Relaxed structures from a DFT study of Ruddlesden-Popper Sr2TiO4 with 2 La for Sr and 2 Sc for Ti in 4 formula units; lowest arrangement found, stress-free

They can include metastable forms, forms that only their symmetry keeps from distorting, and reference structures, such as a clean host or a free molecule. Many lattices were held, and may come from another functional. Learned potentials proposed many of the starting structures, and made any amorphous part.

A crystal, started in the Ruddlesden–Popper n = 1 structure (2 La, 16 O, 2 Sc, 6 Sr and 2 Ti atoms), loosely relaxed in PBEsol with the lattice free:
28
Lattice="3.9462 3.9537 -0.002 3.9681 -3.9755 0.0069 -0.0078 0.0146 -12.453" pbc="T T T"
O 4.015 -1.917 -12.363
Sc 0.065 0.029 -12.417
Ti 4.006 0.021 -12.361
O 5.934 -0.009 -12.277
Sr 2.022 -1.928 -10.629
Sr 2.058 1.967 -10.638
O 3.837 0.105 -10.462
O 0.203 -0.129 -10.278
O 5.704 -1.989 -8.275
O 2.296 -2.164 -8.239
La 4.023 -3.802 -7.981
Sr 4.041 -0.042 -7.999
O 4.07 2.048 -6.435
O 2.046 -0.049 -6.336
Sc 2.042 1.999 -6.191
Ti 2.037 -1.964 -6.134
O 5.992 0.052 -6.138
O 3.965 -1.993 -6.049
Sr 0.089 -0.018 -4.411
Sr 3.999 0.041 -4.404
O 5.814 2.074 -4.236
O 2.18 1.841 -4.053
O 4.273 -0.194 -2.014
O 7.681 -0.019 -2.049
Sr 2.072 -2.027 -1.771
La 6 -1.833 -1.756
O 2.101 0.064 -0.207
O 4.023 1.921 -0.111

A crystal, started in the Ruddlesden–Popper n = 1 structure (LaScSr3TiO8), loosely relaxed in PBEsol with the lattice free:
{"group": "P2_1", "cell": {"a": 5.594, "b": 5.617, "c": 12.453, "beta": 90.12}, "sites": [["La", "2a", 0.0203, 0.9892, 0.6084], ["O", "2a", 0.0263, 0.5541, 0.5742], ["O", "2a", 0.0372, 0.9743, 0.0848], ["O", "2a", 0.2508, 0.7406, 0.2746], ["O", "2a", 0.2542, 0.7642, 0.7631], ["O", "2a", 0.256, 0.2486, 0.7452], ["O", "2a", 0.257, 0.2631, 0.2566], ["O", "2a", 0.4493, 0.9779, 0.5872], ["O", "2a", 0.4736, 0.5337, 0.0928], ["Sc", "2a", 0.0015, 0.0034, 0.2461], ["Sr", "2a", 0.0049, 0.5141, 0.1046], ["Sr", "2a", 0.4923, 0.5142, 0.6053], ["Sr", "2a", 0.4934, 0.0007, 0.1049], ["Ti", "2a", 0.4975, 0.5062, 0.2474]]}

A crystal, started in the Ruddlesden–Popper n = 1 structure (LaScSr3TiO8), loosely relaxed in PBEsol with the lattice free:
{"group": "P2_1", "cell": {"a": 5.554, "b": 12.433, "c": 5.655, "beta": 90.11}, "sites": [["La", "2a", 0.0161, 0.3647, 0.2291], ["O", "2a", 0.0049, 0.1805, 0.2886], ["O", "2a", 0.0064, 0.3407, 0.8126], ["O", "2a", 0.249, 0.9888, 0.5156], ["O", "2a", 0.2525, 0.5196, 0.0105], ["O", "2a", 0.2559, 0.4953, 0.4925], ["O", "2a", 0.2579, 0.014, 0.9938], ["O", "2a", 0.4749, 0.3446, 0.2119], ["O", "2a", 0.4949, 0.1653, 0.7103], ["Sc", "2a", 0.0001, 0.0091, 0.252], ["Sr", "2a", 0.0021, 0.1515, 0.7404], ["Sr", "2a", 0.4989, 0.3627, 0.7598], ["Sr", "2a", 0.4994, 0.6521, 0.7419], ["Ti", "2a", 0.4982, 0.0118, 0.7501]]}

A crystal, started in the Ruddlesden–Popper n = 1 structure (2 La, 16 O, 2 Sc, 6 Sr and 2 Ti atoms), loosely relaxed in PBEsol with the lattice free:
28
Lattice="3.9654 3.9658 -0.0087 3.9554 -3.9558 0.0028 0.0094 0.0188 -12.477" pbc="T T T"
O 1.912 0.019 -12.395
O 6.012 0.029 -12.442
O 3.904 -2.027 -12.186
Sr 2.047 2.007 -10.677
La 5.793 1.987 -10.712
O 4.087 0.361 -10.399
O 4.023 3.709 -10.315
O 2.273 -2.014 -8.428
O 5.629 -2.059 -8.27
La 3.971 -3.789 -8.026
Sr 3.954 -0.034 -8.036
O 3.896 2.072 -6.549
O 5.94 -0.027 -6.342
O 1.968 0.076 -6.287
Ti 5.944 -1.945 -6.216
Sc 5.925 2.012 -6.205
O 4.004 -1.982 -6.079
Sr 3.968 3.928 -4.451
Sr 3.966 0.067 -4.446
O 2.19 2.019 -4.287
O 5.671 1.983 -4.189
O 3.952 -0.251 -2.074
O 3.977 -3.731 -1.978
Sr 2.019 -1.953 -1.825
Sr 5.888 -1.945 -1.829
O 3.969 2.061 -0.175
Ti 3.945 -3.932 -0.104
Sc 3.944 -0.005 -0.031

A crystal, started in the Ruddlesden–Popper n = 1 structure (LaScSr3TiO8), loosely relaxed in PBEsol with the lattice free:
{"group": "P2_1", "cell": {"a": 5.64, "b": 5.556, "c": 12.492, "beta": 90.26}, "sites": [["La", "2a", 0.4771, 0.5159, 0.3937], ["O", "2a", 0.0411, 0.9779, 0.9156], ["O", "2a", 0.0617, 0.5212, 0.417], ["O", "2a", 0.2592, 0.2445, 0.2501], ["O", "2a", 0.2611, 0.7574, 0.2373], ["O", "2a", 0.2619, 0.2584, 0.7399], ["O", "2a", 0.2681, 0.7507, 0.7272], ["O", "2a", 0.4662, 0.9675, 0.4232], ["O", "2a", 0.4666, 0.5203, 0.9082], ["Sc", "2a", 0.0035, 0.0014, 0.7516], ["Sr", "2a", 0.0053, 0.5074, 0.8951], ["Sr", "2a", 0.0093, 0.9964, 0.3939], ["Sr", "2a", 0.4906, 0.9992, 0.895], ["Ti", "2a", 0.4989, 0.5041, 0.7576]]}

A crystal, started in the Ruddlesden–Popper n = 1 structure (LaScSr3TiO8), relaxed in PBEsol with the lattice free:
{"group": "Pc", "cell": {"a": 5.589, "b": 5.632, "c": 12.421, "beta": 90.16}, "sites": [["La", "2a", 0.0198, 0.2296, 0.8577], ["O", "2a", 0.0274, 0.1936, 0.334], ["O", "2a", 0.2554, 0.0096, 0.017], ["O", "2a", 0.2579, 0.4932, 0.9961], ["O", "2a", 0.4543, 0.2184, 0.8375], ["O", "2a", 0.5264, 0.2836, 0.1586], ["O", "2a", 0.7437, 0.0068, 0.9995], ["O", "2a", 0.7513, 0.4846, 0.9785], ["O", "2a", 0.9729, 0.2827, 0.6737], ["Sc", "2a", 0.0009, 0.2519, 0.5023], ["Sr", "2a", 0.4942, 0.2417, 0.3562], ["Sr", "2a", 0.5072, 0.2571, 0.6453], ["Sr", "2a", 0.9951, 0.2588, 0.1449], ["Ti", "2a", 0.5029, 0.2501, 0.0056]]}

A crystal, started in the Ruddlesden–Popper n = 1 structure (LaScSr3TiO8), relaxed in r2SCAN+rVV10 with the lattice free:
{"group": "Pc", "cell": {"a": 5.584, "b": 5.627, "c": 12.525, "beta": 90.12}, "sites": [["La", "2a", 0.0167, 0.2316, 0.8572], ["O", "2a", 0.0208, 0.2001, 0.3342], ["O", "2a", 0.2553, 0.0097, 0.0138], ["O", "2a", 0.2578, 0.4929, 0.9961], ["O", "2a", 0.4625, 0.2234, 0.8377], ["O", "2a", 0.5204, 0.2782, 0.1584], ["O", "2a", 0.7435, 0.0069, 0.0001], ["O", "2a", 0.7508, 0.4851, 0.982], ["O", "2a", 0.9794, 0.2774, 0.6733], ["Sc", "2a", 0.0009, 0.2518, 0.5023], ["Sr", "2a", 0.4968, 0.2443, 0.3559], ["Sr", "2a", 0.5051, 0.255, 0.6452], ["Sr", "2a", 0.9971, 0.2568, 0.1449], ["Ti", "2a", 0.5024, 0.2499, 0.0057]]}

A crystal, started in the Ruddlesden–Popper n = 1 structure (LaScSr3TiO8), relaxed in LDA with the lattice free:
{"group": "Pc", "cell": {"a": 5.529, "b": 5.577, "c": 12.313, "beta": 90.13}, "sites": [["La", "2a", 0.0175, 0.231, 0.8578], ["O", "2a", 0.0261, 0.1954, 0.3339], ["O", "2a", 0.2557, 0.009, 0.0164], ["O", "2a", 0.2573, 0.4928, 0.9958], ["O", "2a", 0.4581, 0.2189, 0.8376], ["O", "2a", 0.525, 0.2834, 0.1592], ["O", "2a", 0.7444, 0.0071, 0.9998], ["O", "2a", 0.7509, 0.4854, 0.9793], ["O", "2a", 0.974, 0.2826, 0.6733], ["Sc", "2a", 0.0009, 0.2519, 0.5024], ["Sr", "2a", 0.4948, 0.2421, 0.3563], ["Sr", "2a", 0.5068, 0.257, 0.645], ["Sr", "2a", 0.9954, 0.2585, 0.1447], ["Ti", "2a", 0.5026, 0.25, 0.0055]]}
